Relaxed surfaces of Ni2GaO4 (Pmma)

Miller indices refer to the conventional cell with roughly a = 5.8 Å, b = 8.8 Å, c = 8.1 Å. A slab's termination, or an adsorbate's site, needn't be the most stable one. Unless it was free, the lattice is the bulk crystal's, which may come from another functional.

A (001) slab (12 Ga, 24 Ni and 48 O atoms, net moment 2.2 μB), relaxed in r2SCAN with the first 41 atoms held:
84
Lattice="5.7561 0 0 0 8.8536 0 0 0 30.2336" pbc="T T F"
O 5.669 1.406 12.111
O 2.964 1.581 12.101
Ni 4.317 2.955 12.099
O 5.684 4.333 12.112
O 2.945 4.525 12.115
Ni 4.316 5.901 12.098
O 5.669 7.276 12.094
O 2.964 7.451 12.095
Ni 4.319 0.002 12.241
Ga 1.434 1.55 13.169
Ga 1.444 7.301 13.16
O 4.321 3.039 13.997
O 4.312 5.818 14.001
Ni 0 4.445 14.141
Ni 2.878 4.412 14.141
O 4.315 8.849 14.126
O 1.441 8.849 14.155
O 1.435 3.039 14.285
O 1.444 5.818 14.281
Ga 4.322 1.55 15.112
Ga 4.312 7.301 15.121
Ni 1.437 0.002 16.04
O 0.087 1.406 16.171
O 2.792 1.581 16.18
Ni 1.439 2.955 16.182
O 0.072 4.333 16.17
O 2.811 4.525 16.167
Ni 1.44 5.901 16.184
O 0.087 7.276 16.187
O 2.792 7.451 16.187
Ga 4.318 4.425 17.279
O 1.443 8.85 17.926
O 1.442 2.88 18.07
O 1.438 5.975 18.077
Ni 2.878 1.444 18.202
Ni 0 1.457 18.202
Ni 0 7.402 18.202
Ni 2.878 7.387 18.202
O 4.314 2.88 18.334
O 4.318 5.975 18.327
O 4.313 8.85 18.478
O 0.016 1.192 8.036
O 0.137 4.426 8.008
O 2.787 4.433 8.018
O 2.727 1.235 8.064
Ni 1.454 2.976 8.081
Ni 1.452 5.829 8.11
O 2.771 7.534 8.113
Ni 1.389 8.795 8.099
Ga 4.259 8.848 8.15
O 0.046 7.477 8.209
Ga 4.342 4.426 8.994
O 1.424 2.848 10.03
Ni 0.015 1.478 10.119
Ni 2.825 1.506 10.112
O 1.45 5.967 10.062
Ni 0.015 7.333 10.14
Ni 2.831 7.346 10.138
O 1.325 8.731 10.113
O 4.248 8.843 10.112
O 4.319 2.894 10.184
O 4.36 6.009 10.17
Ga 1.44 4.394 11.03
Ga 1.39 4.433 19.101
Ni 4.293 2.956 20.244
O 5.648 4.336 20.213
O 2.916 4.529 20.177
Ni 4.272 5.85 20.178
O 5.61 7.156 20.222
O 3.044 7.47 20.23
O 5.681 1.383 20.305
O 2.979 1.556 20.25
Ni 4.348 8.836 20.352
Ga 1.478 1.498 21.376
O 4.194 3.183 22.072
O 4.164 5.762 22.13
Ga 0.196 7.418 22.051
Ga 2.881 7.361 22.122
Ni 0.021 4.351 22.19
Ni 2.808 4.389 22.166
O 1.472 3.108 22.342
O 4.414 8.433 22.301
O 1.533 8.714 22.311
O 1.461 6.047 22.51

A (001) slab (12 Ga, 24 Ni and 48 O atoms, net moment 2.5 μB), relaxed in r2SCAN:
84
Lattice="5.7561 0 0 0 8.8536 0 0 0 30.2538" pbc="T T F"
O 3.34 5.287 6.724
O 3.886 2.133 6.831
O 3.894 8.063 6.988
Ni 3.269 3.661 7.182
Ga 3.865 0.695 7.946
Ga 3.851 6.564 7.912
O 2.384 3.713 8.913
O 5.455 6.512 8.938
Ni 0.975 8.114 8.908
O 5.413 0.745 9.021
O 2.297 0.754 8.981
Ni 0.967 2.247 9.026
O 5.436 3.748 8.971
Ni 0.986 5.096 9.038
O 2.293 6.537 9.09
Ga 3.924 3.724 10.074
O 1.085 7.998 10.907
Ni 2.435 0.719 10.998
Ni 5.329 0.754 11.036
O 1.017 2.127 10.995
O 0.954 5.204 11.004
Ni 2.396 6.632 11.016
Ni 5.313 6.647 11.002
O 3.881 2.179 11.123
O 3.789 5.305 11.089
O 3.907 8.145 11.274
Ga 0.989 3.655 12.02
O 2.468 6.695 12.94
O 5.284 0.736 13.038
O 2.606 0.821 13.046
Ni 3.894 2.232 13.041
Ni 3.846 5.185 13.04
O 5.166 6.612 13.037
O 5.193 3.637 13.069
O 2.495 3.757 13.111
Ni 3.893 8.137 13.158
Ga 1.04 0.833 14.087
Ga 0.968 6.6 14.058
O 3.886 2.312 14.951
O 3.841 5.085 14.979
O 3.878 8.117 15.045
Ni 2.434 3.695 15.089
Ni 5.307 3.733 15.079
O 1.019 8.133 15.077
O 1.015 2.334 15.196
O 0.988 5.12 15.184
Ga 3.884 0.815 16.051
Ga 3.872 6.583 16.074
Ni 1.002 8.141 16.976
O 5.407 0.691 17.1
O 2.34 0.858 17.104
Ni 1 2.225 17.097
O 5.419 3.618 17.085
O 2.358 3.814 17.071
Ni 1.006 5.209 17.092
O 5.419 6.575 17.114
O 2.35 6.738 17.12
Ga 3.885 3.703 18.165
O 1.005 8.138 18.865
O 0.999 2.136 18.989
O 1.009 5.291 18.988
Ni 5.297 0.737 19.15
Ni 2.466 6.681 19.148
Ni 2.459 0.729 19.155
O 3.872 2.177 19.206
O 3.887 5.243 19.198
Ni 5.301 6.687 19.151
O 3.883 8.124 19.272
Ga 1.003 3.715 19.933
O 2.575 0.698 21.214
O 5.176 0.7 21.22
Ni 3.878 2.264 21.181
O 2.401 3.727 21.233
O 5.361 3.726 21.232
Ni 3.883 5.144 21.158
O 2.585 6.705 21.21
O 5.183 6.707 21.211
Ni 3.88 8.135 21.275
Ga 0.998 0.689 22.304
Ga 1.006 6.692 22.302
Ni 1.003 3.692 22.606
O 1.006 8.117 23.345
O 1.002 2.163 23.385
O 1.004 5.226 23.39

A (001) slab (12 Ga, 24 Ni and 48 O atoms, net moment 4 μB), relaxed in r2SCAN with the first 31 atoms held:
84
Lattice="5.7561 0 0 0 8.8536 0 0 0 29.1334" pbc="T T F"
O 4.321 3.039 11.831
O 4.312 5.818 11.834
Ni 0 4.445 11.974
Ni 2.878 4.412 11.974
O 1.441 8.849 11.989
O 4.315 8.849 11.96
O 1.435 3.039 12.118
O 1.444 5.818 12.114
Ga 4.322 1.55 12.946
Ga 4.312 7.301 12.955
Ni 1.437 0.002 13.874
O 0.087 1.406 14.004
O 2.792 1.581 14.014
Ni 1.439 2.955 14.016
O 0.072 4.333 14.004
O 2.811 4.525 14
Ni 1.44 5.901 14.017
O 0.087 7.276 14.021
O 2.792 7.451 14.02
Ga 4.318 4.425 15.112
O 1.443 8.85 15.76
O 1.442 2.88 15.904
O 1.438 5.975 15.911
Ni 2.878 1.444 16.036
Ni 0 1.457 16.036
Ni 0 7.402 16.036
Ni 2.878 7.387 16.036
O 4.314 2.88 16.168
O 4.318 5.975 16.16
O 4.313 8.85 16.311
Ga 1.438 4.425 16.959
O 1.422 2.867 7.636
O 1.433 8.823 7.592
O 4.3 2.653 7.666
O 1.443 6.101 7.655
O 4.331 6.181 7.676
Ni 0.114 1.456 7.912
Ni 2.729 1.461 7.918
Ni 0.075 7.435 7.897
Ni 2.815 7.436 7.896
Ga 4.315 4.412 8.013
O 4.332 8.803 8.128
Ga 1.435 4.47 8.551
O 3.017 4.444 9.546
O 5.612 4.422 9.55
O 2.882 1.448 9.886
O 5.667 1.406 9.904
Ni 4.295 2.8 9.916
Ni 4.339 6.043 9.921
O 2.972 7.445 9.907
O 5.751 7.394 9.891
Ni 4.322 8.846 10.044
Ga 1.417 1.537 10.997
Ga 1.466 7.312 10.986
O 5.623 1.415 18.045
O 2.967 1.571 18.023
O 5.712 7.325 18.007
O 3.034 7.456 18.037
Ni 4.295 2.946 18.064
O 5.657 4.336 18.105
O 2.935 4.494 18.116
Ni 4.34 5.915 18.078
Ni 4.336 -0.001 18.23
Ga 1.415 1.533 19.04
Ga 1.483 7.352 19.04
O 1.462 0.019 20.016
O 1.365 3.112 19.993
O 4.247 3.06 19.978
Ni 0.015 4.429 20.039
Ni 2.854 4.433 20.031
O 1.498 5.776 19.995
O 4.391 5.765 20.035
O 4.335 8.843 20.176
Ga 4.305 1.572 21.182
Ga 4.349 7.27 21.206
Ni 1.45 0.011 21.949
O 0.234 4.447 21.886
O 2.658 4.406 21.875
Ni 1.434 2.972 21.974
Ni 1.459 5.891 21.976
O 0.177 1.561 22.099
O 2.679 1.554 22.099
O 0.226 7.319 22.107
O 2.712 7.309 22.102

A (110) slab (18 Ga, 36 Ni and 72 O atoms, net moment 8.4 μB), relaxed in r2SCAN with the first 52 atoms held:
126
Lattice="8.1224 0 0 0.0002 10.5603 0 0 0 28.5478" pbc="T T F"
Ni 4.061 6.833 11.444
O 2.032 6.967 11.445
O 6.091 6.888 11.566
O 7.998 4.767 11.816
Ga 5.033 10.042 11.819
Ni 6.104 4.828 11.858
O 4.201 4.895 11.906
O 6.107 2.791 12.147
O 2.015 2.698 12.29
Ni 0 2.798 12.254
O 0.276 0.79 12.659
Ni 2.162 0.782 12.662
O 4.047 0.789 12.662
Ga 0.923 6.067 12.661
O 2.031 9.429 13.028
Ni 0 9.339 13.073
O 6.091 9.334 13.174
O 4.205 7.23 13.414
Ga 5.042 2.089 13.503
Ni 6.103 7.298 13.462
O 7.991 7.359 13.506
O 6.087 5.234 13.757
O 2.035 5.161 13.87
Ni 4.061 5.293 13.875
O 0.125 3.197 14.231
Ga 3.09 8.479 14.225
Ni 2.018 3.261 14.269
O 3.921 3.332 14.311
Ni 0 1.217 14.658
O 2.015 1.37 14.654
O 6.108 1.275 14.8
Ga 7.199 4.497 15.075
O 4.076 9.779 15.078
Ni 5.961 9.776 15.071
O 7.847 9.776 15.079
O 6.101 7.713 15.346
O 2.022 7.619 15.49
Ni 0 7.781 15.493
O 3.917 5.657 15.833
Ga 3.081 0.515 15.924
Ni 2.02 5.729 15.876
O 0.132 5.794 15.914
Ni 4.061 3.696 16.27
O 2.032 3.83 16.27
O 6.09 3.751 16.392
O 7.998 1.63 16.642
Ga 5.033 6.905 16.645
Ni 6.104 1.691 16.684
O 4.201 1.758 16.732
O 6.107 10.214 16.973
O 2.015 10.121 17.116
Ni 0 10.221 17.079
O 8.049 7.728 6.94
Ni 6.182 7.649 7.341
O 6.256 5.825 7.366
Ni 0.02 5.849 7.546
O 1.855 5.785 7.628
O 3.867 3.99 7.78
Ni 2.096 3.979 8.004
O 0.177 4.029 8.075
Ga 0.67 8.93 8.074
O 1.944 2.096 8.19
Ni 0.011 2.004 8.317
O 6.174 1.775 8.473
O 4.229 10.413 8.515
O 7.993 10.516 8.48
Ga 5.014 5.105 8.593
Ni 6.076 10.532 8.689
O 6.117 8.607 8.947
O 2.105 8.401 8.993
Ni 4.074 8.54 9.039
Ga 3.096 1.125 9.252
O 4.091 6.545 9.412
O 0.024 6.428 9.452
Ni 2.064 6.422 9.46
Ni 8.116 4.421 9.93
O 6.167 4.363 9.951
O 1.908 4.489 9.972
O 4.094 2.353 10.221
Ni 5.994 2.321 10.258
O 7.897 2.337 10.291
Ga 7.135 7.701 10.319
O 2.046 0.229 10.618
O 6.177 0.296 10.631
Ni 0.031 0.382 10.656
O 3.945 8.791 10.997
Ni 2.045 8.898 11.038
Ga 3.104 3.61 11.112
O 0.142 8.978 11.053
Ga 0.9 2.956 17.466
O 0.255 8.216 17.46
Ni 2.164 8.195 17.503
O 4.076 8.168 17.6
Ni 0.005 6.217 17.904
O 2.047 6.293 17.874
O 6.084 6.078 17.955
O 4.206 4.157 18.327
Ni 6.102 4.217 18.304
O 7.975 4.257 18.33
Ga 5.16 9.48 18.367
O 2.012 2.08 18.65
Ni 4.004 2.137 18.65
O 6.098 2.342 18.854
Ni 2.02 0.115 19.112
O 8.112 10.433 19.143
O 4.051 0.167 19.153
Ga 3.05 5.386 19.187
Ni 8.068 8.533 19.488
O 1.87 8.68 19.53
O 6.219 8.544 19.559
O 7.925 6.684 19.819
Ni 5.944 6.624 19.896
Ga 7.314 1.233 20.04
O 3.978 6.64 20.222
O 1.969 4.446 20.348
Ni 0.07 4.628 20.274
O 6.207 4.672 20.502
Ni 1.988 2.591 20.597
Ga 3.301 8.278 20.594
O 3.836 2.489 20.704
O 0.156 2.642 20.738
Ga 5.591 3.017 20.788
O 2.133 0.758 20.971
Ni 3.994 0.64 21.104
O 5.941 1.243 21.312
O 4.039 9.463 21.659

A (120) slab (18 Ga, 36 Ni and 72 O atoms, net moment 3.4 μB), relaxed in r2SCAN with the first 48 atoms held:
126
Lattice="8.1224 0 0 0.0004 14.523 0 0 0 24.8431" pbc="T T F"
Ni 6.103 1.621 10.431
O 7.991 1.664 10.492
Ga 3.081 8.928 10.499
Ni 0 3.675 10.742
O 2.031 3.775 10.729
O 6.091 3.637 10.835
O 0.276 5.709 11.019
Ni 2.162 5.701 11.019
O 4.047 5.708 11.022
Ga 7.2 12.966 11.021
O 6.107 7.767 11.202
O 2.016 7.632 11.306
Ni 0 7.738 11.305
Ga 3.09 2.481 11.542
O 7.998 9.741 11.546
Ni 6.104 9.784 11.606
O 4.202 9.832 11.674
Ni 4.062 11.813 11.882
O 2.032 11.939 11.927
O 6.091 11.824 12.015
O 3.918 13.808 12.122
Ga 5.042 6.655 12.247
O 0.132 13.91 12.243
Ni 2.02 13.862 12.186
O 6.101 1.386 12.345
O 2.022 1.249 12.45
Ni 0 1.401 12.506
O 4.076 3.424 12.779
Ni 5.961 3.423 12.771
O 7.847 3.421 12.779
Ga 0.924 10.686 12.775
Ni 0 5.448 13.048
O 2.015 5.594 13.094
O 6.108 5.456 13.2
Ga 5.033 0.192 13.302
O 0.125 7.458 13.302
Ni 2.019 7.505 13.359
O 3.921 7.558 13.422
O 6.088 9.536 13.532
O 2.035 9.43 13.614
Ni 4.062 9.552 13.663
O 4.205 11.533 13.872
Ni 6.103 11.581 13.94
Ga 3.081 4.365 14.008
O 7.991 11.624 14.001
O 2.032 13.735 14.238
Ni 0 13.635 14.251
O 6.092 13.597 14.344
O 2.091 8.636 6.962
O 3.949 10.976 7.28
Ni 2.063 10.392 7.525
O 0.169 10.482 7.669
O 6.295 12.409 7.743
O 1.84 12.24 7.788
Ga 3.577 12.782 7.756
Ni 0.005 12.358 7.889
O 4.237 14.431 7.907
O 0.008 14.245 7.99
Ga 2.616 7.442 8.125
Ni 6.219 14.364 8.108
O 6.013 1.946 8.217
Ga 6.703 3.573 8.2
Ni 3.976 1.843 8.362
O 2.033 2.029 8.386
O 3.893 3.808 8.544
O 6.165 5.33 8.578
Ga 5.301 11.103 8.594
Ni 2.075 3.862 8.689
O 0.247 4.034 8.675
O 2.007 5.861 8.797
Ni 8.108 5.979 9.04
O 4.023 8.037 9.146
Ga 0.967 0.733 9.221
O 7.92 7.869 9.307
Ni 5.977 7.95 9.273
Ni 0.038 9.96 9.512
O 6.191 9.887 9.573
O 1.985 10.085 9.554
O 4.075 12.17 9.669
Ga 4.886 4.693 9.813
O 0.04 11.986 9.836
Ni 1.995 12.066 9.93
O 2.086 14.076 10.139
Ni 4.112 14.151 10.148
O 6.121 14.213 10.09
O 4.189 1.61 10.331
O 0.276 1.121 14.436
Ni 2.147 1.111 14.487
Ga 7.181 8.382 14.481
O 4.031 1.122 14.552
O 1.991 3.015 14.703
O 6.097 3.187 14.732
Ni 8.098 3.151 14.817
O 8.002 5.13 15.067
Ni 6.075 5.213 15.098
O 4.175 5.287 15.119
Ga 3.18 12.514 15.222
O 6.057 7.248 15.407
Ni 4.012 7.248 15.467
O 1.985 7.343 15.498
Ni 2.021 9.403 15.62
O 3.996 9.262 15.698
Ga 5.089 2.011 15.83
O 0.006 9.425 15.754
O 1.996 11.306 15.962
Ni 0.108 11.492 15.959
O 6.19 11.457 16.061
O 1.919 1.01 16.349
Ga 0.993 5.974 16.333
Ni 6.009 13.438 16.271
O 7.896 13.494 16.264
Ni 0.02 0.865 16.457
O 4.242 13.312 16.453
O 6.251 0.791 16.616
Ga 5.397 9.905 16.615
O 0.216 2.677 16.701
Ni 2.053 2.845 16.707
O 3.934 2.986 16.9
Ni 4.057 4.87 17.049
O 5.933 5.031 16.952
O 2.159 4.708 17.065
O 4.231 6.69 17.369
Ni 6.063 6.829 17.366
Ni 8.03 8.629 17.434
O 7.968 6.798 17.56
O 6.156 8.763 17.804

A (012) slab (18 Ga, 36 Ni and 72 O atoms, net moment 6.6 μB), relaxed in r2SCAN:
126
Lattice="5.7561 0 0 -0.0003 19.4812 0 0 0 25.1398" pbc="T T F"
O 4.46 18.026 7.033
O 5.122 2.022 7.134
O 2.481 2.937 7.072
O 4.298 7.692 7.329
Ga 4.472 0.259 7.569
Ni 1.268 1.849 7.779
Ni 2.882 6.478 7.806
Ni 5.663 6.484 7.814
Ni 4.335 11.291 7.82
Ga 4.042 3.287 7.991
O 2.935 10.148 8.068
O 5.693 10.077 8.079
O 4.293 5.134 8.152
O 1.375 5.405 8.222
O 4.476 15.032 8.256
O 2.79 0.488 8.408
Ga 4.488 16.882 8.436
O 1.43 15.062 8.507
O 0.301 0.298 8.594
Ni 4.313 8.811 8.837
Ni 2.978 13.921 8.841
Ni 0.072 13.89 8.854
Ga 1.433 10.703 8.958
Ni 1.604 18.556 8.953
O 1.452 12.587 9.2
O 4.447 12.584 9.192
O 5.672 7.447 9.493
O 2.964 7.504 9.486
O 0.289 17.294 9.523
O 2.932 17.332 9.487
O 1.363 2.588 9.595
O 4.265 2.601 9.773
Ga 1.363 4.424 9.809
Ni 4.274 6.114 10.117
Ni 1.518 15.937 10.123
Ni 0.023 1.311 10.301
Ni 2.821 1.317 10.263
Ga 1.433 7.952 10.432
O 4.366 9.732 10.541
O 1.467 9.786 10.589
O 0.108 14.555 10.729
O 2.838 14.631 10.697
O 2.879 4.864 10.763
Ga 4.427 11.567 10.842
O 1.571 19.332 10.813
O 5.595 4.81 10.87
O 4.356 0.081 11.132
Ni 1.52 13.276 11.24
Ni 4.232 3.492 11.426
Ni 2.973 18.116 11.417
Ni 0.089 18.151 11.433
Ga 4.365 15.09 11.687
O 0.208 11.935 11.829
O 2.923 12.018 11.79
O 1.54 16.786 11.823
O 4.328 6.897 11.971
O 4.39 16.911 11.98
O 5.593 2.132 12.131
O 2.922 2.212 12.072
O 1.393 7.042 12.054
Ga 4.35 8.754 12.133
Ni 1.508 10.565 12.297
Ni 2.804 5.705 12.561
Ni 5.68 5.718 12.572
Ni 4.337 0.874 12.84
Ga 1.38 2.679 13.012
O 2.805 9.3 13.009
O 4.214 4.379 13.079
O 0.128 9.228 13.074
O 1.285 4.537 13.179
O 1.526 14.006 13.153
O 4.437 14.133 13.308
O 0.021 18.899 13.339
O 3.073 18.98 13.316
Ga 1.489 15.829 13.441
Ni 1.399 7.951 13.721
Ni 0.127 12.803 13.723
Ni 2.992 12.767 13.694
Ni 4.392 17.64 13.889
O 1.538 11.353 14.007
O 5.71 6.557 14.288
O 2.673 6.651 14.329
O 4.499 11.584 14.322
Ga 1.529 19.354 14.294
O 5.719 16.293 14.432
O 2.992 16.364 14.398
O 4.319 1.646 14.555
O 1.455 1.697 14.588
Ga 4.252 3.479 14.721
Ni 2.943 10.113 14.837
Ni 5.734 10.128 14.874
Ni 1.35 5.329 15.031
Ni 4.408 14.981 15.006
Ga 4.212 7.016 15.323
O 1.414 8.857 15.383
O 4.289 8.854 15.548
O 2.718 3.975 15.645
O 0.08 13.592 15.64
O 3.185 13.622 15.602
O 0.005 3.959 15.672
O 1.574 18.324 15.938
O 4.347 18.324 15.934
Ga 4.335 0.731 16.191
Ni 4.502 12.374 16.176
Ni 1.41 2.626 16.318
Ni 0.107 16.995 16.291
Ni 2.961 17.026 16.276
O 3.205 11.14 16.532
O 4.317 15.851 16.622
O 5.687 10.963 16.736
Ga 1.633 14.038 16.696
O 4.236 6.051 16.914
O 1.608 15.885 16.873
O 1.369 6.325 16.961
O 0.107 1.28 17.051
O 2.852 1.333 17.085
Ga 1.173 8.168 17.157
Ni 1.499 0.117 17.326
Ni 2.755 4.976 17.345
Ni 5.733 4.976 17.344
Ni 4.17 9.606 17.363
Ga 1.619 11.182 17.567
O 1.371 3.788 17.837
O 2.267 9.426 18.013
O 5.378 8.532 18.092
O 1.619 12.897 18.099

A (100) slab (24 Ga, 48 Ni and 96 O atoms, net moment 4 μB), relaxed in r2SCAN:
168
Lattice="8.1224 0 0 0 17.7072 0 0 0 25.6664" pbc="T T F"
O 1.831 15.202 7.046
O 2.138 12.553 7.092
O 1.749 9.326 7.215
Ni 3.943 12.41 7.289
Ni 0.04 15.246 7.252
Ni 0.022 9.47 7.427
O 6.273 9.555 7.443
O 5.897 12.39 7.413
O 6.189 15.179 7.362
O 8.033 1.977 8.238
O 4.238 2.142 8.186
O 4.101 16.769 8.207
O 4.228 4.983 8.258
O 8.026 5.119 8.333
Ni 6.137 2.042 8.422
O 4.114 8.059 8.383
Ga 2.999 15.284 8.432
Ni 6.125 5.068 8.531
Ga 1.049 12.422 8.537
Ni 5.993 16.615 8.521
O 7.828 16.686 8.54
Ni 5.993 8.164 8.645
Ga 2.942 9.513 8.56
O 8.117 10.905 8.633
O 4.025 10.992 8.621
O 4.183 13.83 8.624
Ni 6.062 13.808 8.618
O 7.939 13.839 8.609
Ga 3.416 0.67 8.706
Ga 0.637 3.534 8.742
O 7.831 8.097 8.673
Ni 6.058 10.986 8.668
Ga 3.416 6.444 8.846
O 6.04 0.476 9.639
Ni 4.088 3.557 9.649
Ni 0.023 0.553 9.704
O 6.136 3.506 9.745
O 2.026 0.566 9.831
Ni 0.028 6.509 9.808
O 6.042 6.623 9.766
O 2.059 3.521 9.887
O 2.016 6.568 9.948
O 6.116 9.623 10.045
O 6.031 12.413 9.965
O 6.094 15.187 9.951
Ni 8.116 15.327 10.008
O 2.043 15.366 10.043
Ni 8.116 9.49 10.121
Ni 4.005 12.388 10.084
O 2.006 12.466 10.161
O 2.044 9.484 10.252
O 3.95 2.15 11.129
O 0.12 1.983 11.181
Ni 2.03 2.065 11.234
O 4.044 4.94 11.168
O 4.047 16.828 11.242
Ga 5.076 0.665 11.257
Ga 7.18 3.532 11.318
Ni 2.024 5.018 11.302
O 0.007 5.118 11.271
O 0.278 16.829 11.328
Ni 2.153 16.819 11.299
Ga 5.1 6.408 11.402
O 4.072 7.964 11.417
O 0.273 7.986 11.455
Ni 2.158 7.985 11.466
Ni 2.02 10.925 11.548
Ga 7.184 12.405 11.505
O 3.896 13.775 11.548
O 0.133 13.934 11.461
Ni 2.014 13.865 11.463
Ga 4.99 15.257 11.466
Ga 5.012 9.542 11.556
O 0.133 10.871 11.56
O 3.901 11.011 11.555
O 2.05 0.595 12.571
Ni 4.068 3.544 12.637
O 6.13 0.584 12.731
Ni 8.116 0.579 12.684
O 2.038 3.524 12.686
O 2.053 6.507 12.7
O 2.005 15.303 12.734
O 6.097 3.465 12.814
Ni 0.008 6.511 12.786
O 6.117 6.449 12.932
O 1.992 9.438 12.936
O 2.025 12.318 12.852
Ni 8.114 15.365 12.881
Ni 0.006 9.433 12.982
Ni 4.054 12.398 13.029
O 6.084 12.377 12.98
O 6.069 15.36 12.967
O 6.072 9.448 13.095
Ga 3.11 0.689 14.11
O 7.989 2.017 14.106
Ni 6.102 2.072 14.118
O 4.221 2.158 14.111
O 4.226 4.921 14.118
Ga 0.938 3.552 14.161
Ni 6.108 5.011 14.204
O 7.989 5.081 14.205
Ga 3.132 6.404 14.2
O 4.05 16.818 14.25
Ni 5.964 16.839 14.2
O 7.849 16.84 14.211
O 7.844 7.976 14.338
Ga 0.942 12.386 14.349
Ga 3.022 15.261 14.265
O 4.075 7.975 14.424
Ni 5.969 7.965 14.367
Ga 3.046 9.519 14.41
Ni 6.092 10.919 14.432
Ni 6.098 13.872 14.365
O 8.115 13.971 14.395
O 8.002 10.837 14.486
O 4.172 11.004 14.538
O 4.078 13.794 14.499
O 6.078 0.63 15.414
Ni 0.006 0.637 15.545
O 6.116 3.613 15.505
O 2.006 0.769 15.621
Ni 4.117 3.534 15.583
O 6.079 6.512 15.623
O 2.092 3.559 15.702
O 2.028 6.333 15.715
Ni 0.006 6.473 15.658
O 6.106 15.421 15.718
O 6.096 9.419 15.836
O 6.064 12.374 15.78
O 1.986 12.359 15.922
Ni 8.094 15.363 15.858
O 2.08 15.476 15.901
O 2.082 9.329 16.027
Ni 8.099 9.407 15.962
Ni 4.034 12.411 16.017
Ga 4.706 15.297 16.821
Ga 7.485 12.388 16.924
O 0.005 2.052 17.033
Ni 2.064 2.133 16.999
O 4.097 2.138 17.046
Ni 2.06 4.954 17.048
O 3.939 4.977 17.042
Ga 4.706 9.524 16.961
O 0.291 16.951 16.993
Ni 2.129 17.018 17.022
Ga 5.18 0.659 17.106
Ga 7.073 3.569 17.13
O 0.183 4.985 17.058
O 0.294 7.832 17.127
Ni 2.13 7.762 17.145
Ni 1.997 13.921 17.135
Ga 5.123 6.43 17.234
Ni 1.985 10.896 17.244
O 0.096 13.972 17.334
O 4.008 16.912 17.284
O 0.089 10.83 17.428
O 3.894 13.837 17.408
O 4.021 7.916 17.46
O 3.884 10.996 17.48
Ni 8.1 0.616 18.239
O 1.849 0.702 18.224
O 2.225 3.536 18.254
O 1.933 6.325 18.304
Ni 4.179 3.556 18.378
Ni 8.082 6.393 18.414
O 6.373 0.472 18.451
O 5.984 3.7 18.574
O 6.291 6.348 18.62
